Relaxed surfaces of KTaW8S12Se6 (P63/mmc)

Miller indices refer to the conventional cell with roughly a = 9.7 Å, c = 16.3 Å. A slab's termination, or an adsorbate's site, needn't be the most stable one. Unless it was free, the lattice is the bulk crystal's, which may come from another functional.

A (11-22) slab (6 K, 72 S, 36 Se, 6 Ta and 48 W atoms), relaxed in r2SCAN+rVV10:
168
Lattice="16.7902 0 0 0 18.5371 0 0 0 27.9541" pbc="T T F"
Se 0.32 8.374 6.981
S 11.707 8.319 7.137
S 6.041 8.423 7.238
Se 7.706 17.01 7.688
S 1.95 17.075 7.922
S 13.36 17.173 7.905
Se 3.679 5.66 8.058
Ta 8.064 7.648 8.096
W 2.28 7.663 8.1
S 9.306 5.686 8.173
S 14.868 5.679 8.198
W 13.593 7.616 8.168
Se 4.687 14.626 8.439
S 10.364 14.581 8.555
S 16.04 14.842 8.573
W 0.156 6.929 9.124
W 11.406 6.99 9.141
W 5.725 7.001 9.165
W 8.762 15.937 9.372
W 14.425 16.17 9.445
S 0.896 4.741 9.514
Se 12.06 4.66 9.473
W 2.959 15.993 9.468
S 6.45 4.818 9.575
S 7.484 13.879 9.811
Se 13.192 13.922 9.784
S 9.279 8.413 9.929
K 6.506 10.711 9.875
S 14.9 8.311 9.954
Se 3.619 8.491 9.977
S 1.927 13.882 9.96
K 1.95 0.966 10.123
S 10.283 17.332 10.348
Se 4.743 17.464 10.296
S 16.03 17.491 10.385
W 2.723 6.054 10.486
W 8.281 6.12 10.49
W 13.924 6.053 10.498
W 5.609 15.101 10.77
W 11.227 15.136 10.785
W 0.126 15.205 10.835
Se 9.202 3.823 10.886
S 3.669 3.901 10.919
S 14.819 3.858 10.932
Se 15.985 12.906 11.215
S 0.882 7.415 11.28
S 6.433 7.448 11.344
S 4.71 12.943 11.276
S 10.388 12.923 11.266
Se 12.09 7.588 11.407
S 7.498 16.419 11.424
S 1.991 16.468 11.644
Se 13.112 16.625 11.612
W 5.494 5.227 11.793
W 11.087 5.24 11.79
Ta 16.695 5.171 11.759
Ta 8.5 14.224 12.073
W 14.126 14.325 12.139
Se 12.012 2.915 12.234
W 2.905 14.269 12.154
S 0.846 2.976 12.268
S 6.441 3.059 12.288
Se 13.179 12.004 12.541
S 7.556 12.033 12.585
S 1.946 12.11 12.626
S 3.625 6.483 12.66
S 14.834 6.462 12.671
Se 9.218 6.652 12.756
S 4.778 15.544 12.976
S 10.352 15.522 12.986
W 2.717 4.293 13.102
W 13.933 4.281 13.144
Se 15.981 15.738 13.109
W 8.278 4.342 13.178
W 5.699 13.37 13.424
Se 3.666 1.991 13.54
W 0.13 13.428 13.501
W 11.269 13.356 13.474
S 14.801 2.088 13.61
S 9.226 2.162 13.659
Se 4.73 11.082 13.871
S 0.851 5.527 13.991
S 6.409 5.628 13.997
K 0 8.399 13.977
S 10.381 11.169 13.957
S 15.939 11.27 13.963
K 8.395 17.667 13.977
Se 12.06 5.715 14.083
S 7.564 14.635 14.295
S 1.99 14.709 14.344
Se 13.124 14.806 14.414
W 5.521 3.441 14.48
W 11.091 3.427 14.53
W 16.661 3.369 14.453
Se 0.81 1.059 14.845
W 2.857 12.516 14.81
W 8.512 12.456 14.776
W 14.073 12.504 14.853
S 6.438 1.276 14.968
S 12.012 1.253 14.978
Se 7.572 10.145 15.198
S 14.844 4.687 15.328
S 1.956 10.335 15.283
S 13.165 10.314 15.294
Se 3.611 4.793 15.414
S 9.234 4.764 15.369
S 10.349 13.738 15.666
S 15.944 13.821 15.686
Se 4.778 13.883 15.72
W 2.664 2.472 15.815
W 13.885 2.528 15.8
Ta 8.29 2.573 15.881
Ta 0.095 11.626 16.195
W 5.703 11.557 16.164
W 11.296 11.571 16.161
Se 3.678 0.172 16.342
S 14.799 0.329 16.31
S 9.292 0.378 16.53
Se 4.7 9.21 16.547
S 10.357 9.349 16.61
Se 0.805 3.891 16.739
S 6.402 3.874 16.688
S 12.08 3.854 16.678
S 15.908 9.382 16.674
S 1.971 12.939 17.022
S 13.122 12.896 17.035
W 16.665 1.592 17.119
Se 7.589 12.974 17.068
W 5.563 1.661 17.169
W 11.182 1.696 17.184
W 2.866 10.744 17.456
W 8.509 10.677 17.464
W 14.067 10.743 17.468
S 0.761 17.844 17.569
S 6.507 18.002 17.606
Se 12.047 17.871 17.658
K 14.84 15.831 17.831
S 14.863 2.915 17.994
Se 13.171 8.306 17.977
S 7.511 8.384 18.025
S 1.89 8.486 18
S 9.306 2.918 18.143
K 10.284 6.086 18.079
Se 3.598 2.876 18.17
S 10.34 11.979 18.379
S 15.895 12.056 18.44
W 2.365 0.628 18.509
W 13.831 0.804 18.487
Se 4.73 12.138 18.481
W 8.028 0.86 18.582
W 5.384 9.807 18.813
W 11.066 9.796 18.789
W 16.634 9.868 18.83
S 0.75 1.955 19.381
S 6.426 2.216 19.399
Se 12.103 2.171 19.515
W 3.197 9.182 19.786
S 1.922 11.119 19.756
S 7.484 11.111 19.781
Ta 8.726 9.149 19.859
W 14.51 9.134 19.854
Se 13.111 11.137 19.896
S 3.43 18.161 20.049
S 14.84 18.259 20.032
Se 9.085 18.325 20.266
S 10.749 8.374 20.717
S 5.083 8.478 20.817
Se 16.47 8.423 20.973

A (20-23) slab (8 K, 96 S, 48 Se, 8 Ta and 64 W atoms), relaxed in r2SCAN+rVV10 with the first 82 atoms held:
224
Lattice="9.6938 0 0 4.8469 40.4094 0 0 0 28.6759" pbc="T T F"
Se 4.847 3.842 12.004
S 8.052 33.889 12.107
S 11.336 33.889 12.107
Se 8.057 39.846 12.118
Se 11.33 39.846 12.118
Se 4.847 33.974 12.224
S 4.847 39.955 12.201
W 1.585 1.341 12.435
W 4.847 1.345 12.43
W 8.109 1.341 12.435
S 6.454 29.71 12.38
S 9.694 29.696 12.401
S 12.933 29.71 12.38
K 9.694 6.178 12.704
W 1.585 11.015 12.972
W 4.847 11.011 12.977
W 8.109 11.015 12.972
S 4.847 23.07 13.006
S 8.087 23.056 13.028
S 11.301 23.056 13.028
S 9.694 12.811 13.206
Se 9.694 18.792 13.183
Se 3.21 12.92 13.29
Se 6.483 12.92 13.29
S 3.205 18.876 13.301
S 6.489 18.876 13.301
Se 4.847 8.514 13.404
S 1.642 8.648 13.46
S 8.052 8.648 13.46
Ta 4.847 20.678 13.524
W 8.068 20.696 13.501
W 11.319 20.696 13.501
S 9.694 1.97 14.133
W 4.847 30.344 14.072
W 8.058 30.358 14.053
W 11.33 30.358 14.053
Se 3.21 2.076 14.221
Se 6.483 2.076 14.221
S 6.454 32.135 14.312
S 9.694 32.117 14.331
S 12.933 32.135 14.312
K 9.694 35.177 14.345
S 6.454 38.22 14.378
S 9.694 38.237 14.359
S 12.933 38.22 14.378
Se 8.057 27.869 14.469
Se 11.33 27.869 14.469
S 4.847 27.975 14.557
W 4.847 40.01 14.619
W 8.058 39.996 14.637
W 11.33 39.996 14.637
W 3.222 9.249 15.189
W 6.472 9.249 15.189
Ta 9.694 9.267 15.166
S 3.205 21.297 15.231
S 6.489 21.297 15.231
Se 9.694 21.431 15.287
S 1.642 11.069 15.389
S 8.052 11.069 15.389
Se 8.057 17.025 15.4
Se 11.33 17.025 15.4
Se 4.847 11.153 15.507
S 4.847 17.134 15.484
S 3.24 6.889 15.662
S 6.454 6.889 15.662
S 9.694 6.875 15.684
W 3.262 18.93 15.718
W 6.432 18.93 15.718
W 9.694 18.934 15.713
K 4.847 23.767 15.986
S 1.607 0.235 16.31
S 4.847 0.249 16.289
S 8.087 0.235 16.31
W 6.432 28.604 16.255
W 9.694 28.6 16.26
W 12.955 28.604 16.255
S 4.847 30.399 16.489
Se 4.847 36.38 16.466
Se 8.057 30.508 16.573
Se 11.33 30.508 16.573
S 8.052 36.465 16.584
S 11.336 36.465 16.584
S 9.694 4.415 6.245
Se 9.694 15.435 7.014
K 9.694 1.003 7.164
S 2.829 2.716 7.617
S 6.865 2.716 7.617
Se 4.847 25.778 7.561
S 8.131 25.812 7.857
S 11.257 25.812 7.857
Se 6.487 33.34 7.863
Se 12.901 33.34 7.863
S 9.694 33.174 8.02
W 1.322 4.411 8.171
W 8.371 4.411 8.171
S 3.064 15.909 8.199
S 6.63 15.909 8.199
W 4.847 3.765 8.599
W 8.416 14.363 8.811
W 10.971 14.363 8.811
Ta 4.847 14.584 8.771
Se 3.181 22.527 8.761
Se 6.512 22.527 8.761
S 9.694 22.477 8.874
S 4.847 12.229 8.999
S 1.596 12.109 9.053
S 8.098 12.109 9.053
W 4.847 24.321 9.27
S 3.202 5.358 9.355
S 6.492 5.358 9.355
W 8.257 24.295 9.359
W 11.13 24.295 9.359
K 9.694 28.602 9.36
S 9.694 5.579 9.742
W 4.847 33.845 9.705
W 8.145 33.808 9.697
W 11.242 33.808 9.697
Se 4.847 1.328 9.79
Se 6.489 35.734 9.786
Se 12.899 35.734 9.786
S 9.694 35.59 9.93
S 1.549 1.21 10.031
S 8.144 1.21 10.031
Se 4.847 31.351 10.097
S 8.055 31.432 10.182
S 11.333 31.432 10.182
W 2.997 3.055 10.26
W 6.697 3.055 10.26
Ta 9.694 3.112 10.309
K 4.847 17.723 10.611
W 9.694 12.713 10.832
W 3.219 12.803 10.769
W 6.475 12.803 10.769
S 4.847 20.732 11.047
Se 3.205 25.052 11.018
Se 6.489 25.052 11.018
S 4.847 14.623 11.093
S 8.127 14.593 11.091
S 11.26 14.593 11.091
S 8.073 20.673 11.081
S 11.315 20.673 11.081
S 9.694 24.943 11.107
Se 3.22 10.31 11.17
Se 6.474 10.31 11.17
S 9.694 10.35 11.289
W 9.694 22.448 11.361
W 3.193 22.475 11.351
W 6.501 22.475 11.351
W 6.471 32.066 11.902
Ta 9.694 32.083 11.881
W 12.916 32.066 11.902
S 1.603 3.744 12.046
S 8.09 3.744 12.046
S 3.295 26.234 16.57
S 6.399 26.234 16.57
Se 9.694 25.981 16.745
W 6.471 38.289 16.788
Ta 9.694 38.272 16.808
W 12.917 38.289 16.788
W 1.654 7.47 17.339
W 4.847 7.497 17.329
W 8.04 7.47 17.339
S 4.847 19.598 17.401
Se 8.066 19.639 17.52
Se 11.321 19.639 17.52
S 4.847 5.003 17.584
S 9.694 9.213 17.643
S 3.226 9.272 17.609
S 6.468 9.272 17.609
S 9.694 15.325 17.599
S 3.281 15.355 17.602
S 6.413 15.355 17.602
Se 1.642 4.893 17.673
Se 8.052 4.893 17.673
W 8.065 17.146 17.922
W 11.322 17.146 17.922
W 4.847 17.235 17.859
K 9.694 12.223 18.083
W 7.812 26.783 18.339
W 11.576 26.783 18.339
Ta 4.847 26.857 18.381
S 7.67 24.165 18.5
S 11.718 24.165 18.5
S 8.054 38.927 18.506
S 11.333 38.927 18.506
Se 4.847 39.008 18.593
S 6.438 28.688 18.702
S 12.95 28.688 18.702
Se 9.694 28.529 18.784
S 9.694 34.771 18.759
Se 6.488 34.63 18.923
Se 12.9 34.63 18.923
W 4.847 36.515 18.983
W 8.148 36.553 18.993
W 11.239 36.553 18.993
W 3.41 5.65 19.332
W 6.283 5.65 19.332
K 4.847 1.345 19.354
W 9.694 5.626 19.421
W 9.694 25.313 19.355
S 3.251 17.843 19.637
S 6.443 17.843 19.637
S 9.694 17.723 19.69
S 4.847 7.469 19.817
Se 1.666 7.419 19.93
Se 8.028 7.419 19.93
Ta 9.694 15.368 19.922
W 3.567 15.59 19.881
W 6.126 15.59 19.881
W 3.539 25.013 20.079
W 6.155 25.013 20.079
S 1.784 14.043 20.493
S 7.91 14.043 20.493
S 4.847 23.136 20.5
S 9.694 37.192 20.669
S 3.283 4.134 20.835
S 6.41 4.134 20.835
S 8.042 26.34 20.782
S 11.346 26.34 20.782
Se 6.487 37.008 20.828
Se 12.901 37.008 20.828
S 4.847 26.801 20.897
Se 9.694 4.169 21.13
Se 4.847 14.527 21.683

A (30-32) slab (10 K, 120 S, 60 Se, 10 Ta and 80 W atoms), relaxed in r2SCAN+rVV10 with the first 94 atoms held:
280
Lattice="9.6938 0 0 0 50.2873 0 0 0 28.7489" pbc="T T F"
S 1.607 14.978 12.229
S 4.847 14.988 12.205
S 8.087 14.978 12.229
Se 4.847 31.617 12.165
S 1.642 31.735 12.249
S 8.052 31.735 12.249
Se 1.637 48.367 12.199
Se 8.057 48.367 12.199
S 4.847 48.498 12.243
S 1.607 6.282 13.117
S 4.847 6.275 13.142
S 8.087 6.282 13.117
Se 1.637 22.92 13.056
Se 8.057 22.92 13.056
S 4.847 23.049 13.104
Se 4.847 39.671 13.09
S 1.642 39.815 13.099
S 8.052 39.815 13.099
K 4.847 12.091 13.191
S 4.847 17.906 13.239
K 0 37.234 13.191
S 4.847 1.133 13.278
Se 1.637 1.261 13.326
Se 8.057 1.261 13.326
S 1.607 17.9 13.264
S 8.087 17.9 13.264
S 1.642 34.654 13.282
S 8.052 34.654 13.282
Se 4.847 34.798 13.292
S 4.847 25.971 14.139
S 1.642 42.734 14.133
S 8.052 42.734 14.133
S 1.607 9.204 14.152
S 4.847 9.193 14.176
S 8.087 9.204 14.152
Se 1.637 26.101 14.182
Se 8.057 26.101 14.182
Se 4.847 42.852 14.217
W 0 7.433 14.51
W 3.211 7.441 14.488
W 6.483 7.441 14.488
W 1.625 15.824 14.482
Ta 4.847 15.814 14.51
W 8.068 15.824 14.482
W 0 24.195 14.51
W 3.262 24.198 14.504
W 6.432 24.198 14.504
W 1.585 32.575 14.516
W 4.847 32.577 14.51
W 8.109 32.575 14.516
W 3.222 40.948 14.537
W 6.472 40.948 14.537
Ta 0 40.958 14.51
W 1.636 49.331 14.531
W 4.847 49.339 14.51
W 8.058 49.331 14.531
Se 0 13.92 14.803
Se 3.21 30.671 14.837
Se 6.483 30.671 14.837
S 0 47.579 14.843
S 3.205 14.039 14.886
S 6.489 14.039 14.886
S 0 30.801 14.88
S 3.24 47.568 14.867
S 6.454 47.568 14.867
Se 3.21 5.224 15.693
Se 6.483 5.224 15.693
S 0 5.352 15.741
Se 0 21.974 15.728
S 3.205 22.119 15.737
S 6.489 22.119 15.737
K 4.847 19.538 15.828
S 0 38.866 15.78
S 3.24 38.872 15.755
S 6.454 38.872 15.755
K 0 44.681 15.828
S 0 0.21 15.877
S 3.24 0.203 15.902
S 6.454 0.203 15.902
S 3.205 16.957 15.92
S 6.489 16.957 15.92
Se 0 17.101 15.929
S 0 33.723 15.915
Se 3.21 33.852 15.964
Se 6.483 33.852 15.964
S 0 8.274 16.777
Se 3.21 8.405 16.82
Se 6.483 8.405 16.82
S 3.205 25.037 16.771
S 6.489 25.037 16.771
S 0 41.784 16.814
S 3.24 41.794 16.79
S 6.454 41.794 16.79
Se 0 25.155 16.854
Se 4.898 18.612 7.203
Se 1.68 35.262 7.166
Se 7.935 35.256 7.173
S 4.807 2.147 7.313
S 1.487 1.899 7.4
S 1.522 18.695 7.363
S 7.835 1.773 7.507
S 7.997 18.553 7.488
Se 4.846 25.314 7.491
S 4.636 35.132 7.476
Se 8.074 9.694 7.596
Se 1.66 7.914 7.768
S 1.606 41.635 7.845
S 4.858 41.599 7.83
S 8.116 41.646 7.838
S 4.876 7.943 7.938
S 1.641 24.665 7.873
S 8.052 24.66 7.877
K 0.035 21.798 8.154
K 3.325 4.794 8.298
Se 4.849 27.541 8.285
Se 1.638 11.066 8.743
S 1.642 27.683 8.744
S 8.051 27.683 8.746
S 4.877 44.44 8.653
S 1.598 44.488 8.762
S 8.114 44.462 8.764
S 4.882 10.924 8.871
W 0.108 9.246 9.22
W 3.285 9.17 9.234
Ta -0.001 25.904 9.191
W 6.483 42.742 9.17
W 0.017 42.756 9.245
W 3.235 42.758 9.159
W 1.415 1.05 9.347
Ta 4.992 1.115 9.263
W 6.357 9.186 9.254
W 1.358 17.796 9.302
W 5.076 17.775 9.296
W 3.101 25.938 9.26
W 6.593 25.937 9.259
W 1.846 34.465 9.296
W 7.838 34.466 9.292
W 8.138 0.98 9.445
Se 3.2 16.024 9.384
S 9.688 32.849 9.383
Se 9.688 49.314 9.44
S 3.22 49.689 9.444
Se 6.493 15.77 9.471
W 8.1 17.72 9.464
W 4.827 34.393 9.478
S 6.455 49.495 9.543
S 9.675 15.907 9.573
S 3.221 32.596 9.567
S 6.444 32.608 9.557
K 3.406 46.683 9.959
K 0 29.829 10.312
Se 9.682 7.045 10.412
S 9.687 35.638 10.411
Se 3.222 40.585 10.424
Se 6.49 40.569 10.427
S 6.492 7.148 10.488
S 3.254 23.909 10.497
S 6.437 23.909 10.499
S 0.003 40.704 10.5
S 3.213 2.178 10.606
S 3.212 7.144 10.554
Se 3.213 19.006 10.561
S -0.001 23.896 10.561
S 3.224 35.713 10.704
S 6.441 35.71 10.689
S 6.481 2.216 10.758
Se 9.664 2.414 10.793
S 9.67 18.972 10.778
Se 6.483 19.134 10.783
S 6.51 10.12 11.448
S 3.198 10.096 11.479
Se 9.678 10.258 11.506
S -0.001 26.845 11.471
S 3.247 26.884 11.454
S 6.445 26.883 11.454
S 0.004 43.647 11.488
Se 3.226 43.763 11.488
Se 6.488 43.787 11.471
W 1.647 25.115 11.847
W 4.845 25.116 11.849
W 8.046 25.114 11.849
Ta 9.692 33.528 11.836
W 3.259 0.017 11.857
W 6.435 -0.003 11.89
W 1.607 8.336 11.903
Ta 4.854 8.34 11.891
W 8.075 8.341 11.874
W 3.209 16.76 11.88
W 6.491 16.755 11.892
W 9.687 16.752 11.901
W 3.234 33.516 11.87
W 6.46 33.516 11.869
W 1.588 41.88 11.867
W 4.862 41.875 11.865
W 8.109 41.884 11.864
W 9.689 50.282 11.892
W 1.606 40.11 17.026
W 4.847 6.513 17.131
W 6.445 14.891 17.115
W -0.001 31.652 17.102
W 4.931 39.952 17.062
W 7.99 40.013 17.068
W 3.224 48.437 17.086
W 6.469 48.411 17.144
Ta 9.686 48.4 17.144
W 1.555 6.507 17.166
W 8.137 6.508 17.166
W 0.022 14.871 17.167
W 3.246 14.862 17.151
W 1.643 23.247 17.171
W 8.079 23.236 17.201
Ta 4.827 23.252 17.164
W 3.215 31.619 17.175
W 6.477 31.619 17.174
Se 1.621 12.888 17.49
Se 8.049 12.9 17.501
S 4.873 13.055 17.461
S 1.575 29.802 17.464
S 4.846 29.793 17.466
S 8.117 29.803 17.463
Se 4.819 46.442 17.49
S 1.678 46.59 17.492
S 8.026 46.585 17.535
S 5.098 37.327 17.811
S 8.055 20.968 18.263
K 9.636 1.886 18.355
S 1.564 21.124 18.419
W 3.054 38.526 18.416
S 1.717 4.408 18.522
S 7.962 4.417 18.525
S 4.852 16.082 18.545
S 4.859 21.121 18.567
S 1.593 32.814 18.581
S 4.847 32.752 18.648
S 8.097 32.817 18.577
Se 1.715 36.551 18.613
W 0.073 38.558 18.622
S 1.654 49.632 18.56
Se 1.658 16.115 18.724
Se 8.056 16.189 18.669
S 8.065 49.523 18.658
Se 4.832 49.731 18.654
W 6.852 38.468 18.812
K 4.755 27.004 18.969
Se 8.238 36.575 19.211
W 3.593 5.801 19.329
W 6.091 5.806 19.33
Ta 9.692 5.822 19.493
S 1.735 7.445 19.503
S 7.954 7.447 19.503
W 5.102 14.024 19.542
W 6.731 22.38 19.537
W 9.465 22.41 19.462
S 1.568 24.06 19.491
S 8.053 24.284 19.462
W 1.283 30.763 19.543
W 8.404 30.765 19.542
S 4.883 39.822 19.489
W 7.62 14.012 19.615
S 4.858 23.959 19.613
Ta 4.848 30.601 19.639
Se 1.685 40.158 19.637
Se 8.199 40.35 19.623
W 1.895 47.581 19.568
W 4.41 47.559 19.615
W 1.784 13.863 19.677
W 8.269 47.41 19.657
W 3.101 22.284 19.786
Se 4.843 3.747 19.925
S 3.075 29.513 20.618
S 6.617 29.504 20.61
S 0.186 46.179 20.551
S 3.407 12.703 20.654
S 9.641 13.441 20.804
Se 6.411 46.696 20.892
Se 4.838 7.103 21.022
S 6.376 13.468 21.441
Se 9.69 30.346 21.586
Se 3.135 47.053 21.625
Se 3.094 21.499 21.903

A (30-32) slab (10 K, 120 S, 60 Se, 10 Ta and 80 W atoms), relaxed in r2SCAN+rVV10 with the first 94 atoms held:
280
Lattice="9.6938 0 0 0 50.2873 0 0 0 28.7489" pbc="T T F"
S 1.607 14.978 12.229
S 4.847 14.988 12.205
S 8.087 14.978 12.229
Se 4.847 31.617 12.165
S 1.642 31.735 12.249
S 8.052 31.735 12.249
Se 1.637 48.367 12.199
Se 8.057 48.367 12.199
S 4.847 48.498 12.243
S 1.607 6.282 13.117
S 4.847 6.275 13.142
S 8.087 6.282 13.117
Se 1.637 22.92 13.056
Se 8.057 22.92 13.056
S 4.847 23.049 13.104
Se 4.847 39.671 13.09
S 1.642 39.815 13.099
S 8.052 39.815 13.099
K 4.847 12.091 13.191
S 4.847 17.906 13.239
K 0 37.234 13.191
S 4.847 1.133 13.278
Se 1.637 1.261 13.326
Se 8.057 1.261 13.326
S 1.607 17.9 13.264
S 8.087 17.9 13.264
S 1.642 34.654 13.282
S 8.052 34.654 13.282
Se 4.847 34.798 13.292
S 4.847 25.971 14.139
S 1.642 42.734 14.133
S 8.052 42.734 14.133
S 1.607 9.204 14.152
S 4.847 9.193 14.176
S 8.087 9.204 14.152
Se 1.637 26.101 14.182
Se 8.057 26.101 14.182
Se 4.847 42.852 14.217
W 0 7.433 14.51
W 3.211 7.441 14.488
W 6.483 7.441 14.488
W 1.625 15.824 14.482
Ta 4.847 15.814 14.51
W 8.068 15.824 14.482
W 0 24.195 14.51
W 3.262 24.198 14.504
W 6.432 24.198 14.504
W 1.585 32.575 14.516
W 4.847 32.577 14.51
W 8.109 32.575 14.516
W 3.222 40.948 14.537
W 6.472 40.948 14.537
Ta 0 40.958 14.51
W 1.636 49.331 14.531
W 4.847 49.339 14.51
W 8.058 49.331 14.531
Se 0 13.92 14.803
Se 3.21 30.671 14.837
Se 6.483 30.671 14.837
S 0 47.579 14.843
S 3.205 14.039 14.886
S 6.489 14.039 14.886
S 0 30.801 14.88
S 3.24 47.568 14.867
S 6.454 47.568 14.867
Se 3.21 5.224 15.693
Se 6.483 5.224 15.693
S 0 5.352 15.741
Se 0 21.974 15.728
S 3.205 22.119 15.737
S 6.489 22.119 15.737
K 4.847 19.538 15.828
S 0 38.866 15.78
S 3.24 38.872 15.755
S 6.454 38.872 15.755
K 0 44.681 15.828
S 0 0.21 15.877
S 3.24 0.203 15.902
S 6.454 0.203 15.902
S 3.205 16.957 15.92
S 6.489 16.957 15.92
Se 0 17.101 15.929
S 0 33.723 15.915
Se 3.21 33.852 15.964
Se 6.483 33.852 15.964
S 0 8.274 16.777
Se 3.21 8.405 16.82
Se 6.483 8.405 16.82
S 3.205 25.037 16.771
S 6.489 25.037 16.771
S 0 41.784 16.814
S 3.24 41.794 16.79
S 6.454 41.794 16.79
Se 0 25.155 16.854
Se 4.884 18.619 7.203
Se 7.925 35.25 7.171
Se 1.685 35.268 7.167
S 4.806 2.148 7.317
S 1.488 1.895 7.401
S 1.531 18.705 7.364
S 7.835 1.771 7.506
S 8.003 18.56 7.492
Se 4.847 25.301 7.489
S 4.607 35.132 7.479
Se 8.074 9.693 7.599
Se 1.658 7.909 7.768
S 1.605 41.638 7.84
S 4.858 41.599 7.826
S 8.115 41.643 7.834
S 4.877 7.94 7.94
S 1.641 24.661 7.873
S 8.053 24.657 7.876
K 0.036 21.782 8.157
K 3.344 4.817 8.289
Se 4.847 27.532 8.272
S 4.88 44.441 8.644
Se 1.637 11.065 8.742
S 1.642 27.682 8.742
S 8.051 27.682 8.743
S 1.597 44.491 8.761
S 8.115 44.465 8.76
S 4.882 10.922 8.872
W 0.11 9.245 9.223
W 3.283 9.169 9.229
Ta 0 25.905 9.189
W 6.485 42.745 9.164
W 0.016 42.76 9.239
W 3.235 42.76 9.152
W 1.416 1.049 9.348
Ta 4.99 1.114 9.264
W 6.357 9.186 9.256
W 1.363 17.8 9.302
W 5.072 17.779 9.294
W 3.101 25.934 9.256
W 6.593 25.933 9.255
W 1.845 34.466 9.298
W 7.839 34.465 9.29
W 8.139 0.98 9.443
Se 3.2 16.024 9.384
S 9.688 32.848 9.384
Se 9.688 49.313 9.44
S 3.219 49.686 9.446
Se 6.492 15.775 9.471
W 8.1 17.722 9.466
W 4.824 34.393 9.48
S 6.455 49.496 9.543
S 9.677 15.912 9.573
S 3.218 32.596 9.568
S 6.442 32.609 9.557
K 3.409 46.675 9.956
K 0 29.823 10.308
Se 9.683 7.044 10.412
S 9.685 35.639 10.412
Se 3.222 40.587 10.423
Se 6.49 40.572 10.426
S 6.491 7.148 10.488
S 3.254 23.907 10.498
S 6.438 23.907 10.5
S 0.004 40.706 10.498
S 3.212 2.177 10.608
S 3.212 7.145 10.553
Se 3.213 19.009 10.565
S 0 23.896 10.559
S 3.221 35.714 10.706
S 6.44 35.708 10.688
S 6.481 2.214 10.758
Se 9.664 2.413 10.792
S 9.672 18.972 10.779
Se 6.483 19.133 10.784
S 6.51 10.12 11.449
S 3.197 10.096 11.475
Se 9.679 10.258 11.508
S -0.001 26.845 11.47
S 3.247 26.883 11.451
S 6.445 26.882 11.451
S 0.005 43.647 11.487
Se 3.227 43.763 11.485
Se 6.486 43.785 11.471
W 1.647 25.114 11.847
W 4.845 25.115 11.849
W 8.046 25.113 11.849
Ta 9.692 33.528 11.836
W 3.258 0.016 11.858
W 6.435 -0.004 11.891
W 1.608 8.336 11.904
Ta 4.853 8.34 11.892
W 8.075 8.341 11.874
W 3.209 16.761 11.879
W 6.491 16.756 11.893
W 9.688 16.752 11.901
W 3.234 33.516 11.87
W 6.46 33.516 11.869
W 1.587 41.88 11.867
W 4.862 41.875 11.866
W 8.109 41.884 11.864
W 9.689 50.282 11.892
W 1.606 40.109 17.027
W 4.848 6.512 17.132
W 6.445 14.892 17.113
W -0.001 31.652 17.101
W 4.933 39.952 17.063
W 7.989 40.013 17.069
W 3.24 48.434 17.087
W 6.46 48.407 17.118
W 1.56 6.506 17.165
W 8.132 6.507 17.165
W 0.023 14.871 17.167
W 3.245 14.862 17.152
W 1.644 23.246 17.174
W 8.073 23.237 17.199
Ta 4.828 23.251 17.165
W 3.216 31.618 17.176
W 6.476 31.618 17.175
Ta 9.675 48.413 17.172
Se 4.814 46.43 17.434
Se 1.622 12.886 17.495
Se 8.05 12.901 17.498
S 4.872 13.056 17.463
S 1.576 29.802 17.462
S 4.846 29.792 17.468
S 8.117 29.804 17.46
S 1.668 46.59 17.549
S 8.041 46.586 17.538
S 5.094 37.332 17.814
S 8.06 20.982 18.26
K 9.646 1.878 18.387
S 1.57 21.121 18.416
W 3.054 38.529 18.421
S 1.716 4.402 18.517
S 7.964 4.41 18.519
S 4.852 16.085 18.544
S 4.86 21.12 18.568
S 1.593 32.814 18.581
S 8.098 32.816 18.577
Se 1.718 36.555 18.636
W 0.073 38.56 18.628
S 1.676 49.611 18.597
S 8.005 49.556 18.624
Se 4.852 49.754 18.629
Se 1.658 16.114 18.727
Se 8.056 16.192 18.668
S 4.847 32.749 18.651
W 6.852 38.468 18.814
K 4.738 27.002 18.966
Se 8.238 36.569 19.187
W 3.592 5.795 19.323
W 6.094 5.8 19.323
Ta 9.693 5.824 19.483
S 1.74 7.442 19.505
S 7.949 7.444 19.505
W 5.109 14.028 19.541
W 6.728 22.379 19.542
W 9.482 22.409 19.465
S 1.574 24.065 19.489
S 8.058 24.277 19.452
W 1.281 30.763 19.542
W 8.406 30.765 19.54
S 4.884 39.827 19.489
W 7.619 14.014 19.611
S 4.86 23.961 19.613
Ta 4.849 30.598 19.644
Se 1.683 40.165 19.638
Se 8.198 40.349 19.626
W 7.82 47.444 19.644
W 4.595 47.545 19.576
W 2.063 47.582 19.595
W 1.78 13.863 19.683
W 3.104 22.284 19.785
Se 4.843 3.739 19.913
S 3.072 29.522 20.627
S 6.621 29.509 20.618
S 3.41 12.741 20.689
S 0.006 47.141 20.725
S 9.64 13.454 20.814
Se 6.269 46.063 20.771
Se 4.839 7.086 21.022
S 6.383 13.477 21.443
Se 9.689 30.36 21.59
Se 3.262 47.018 21.604
Se 3.063 21.501 21.902
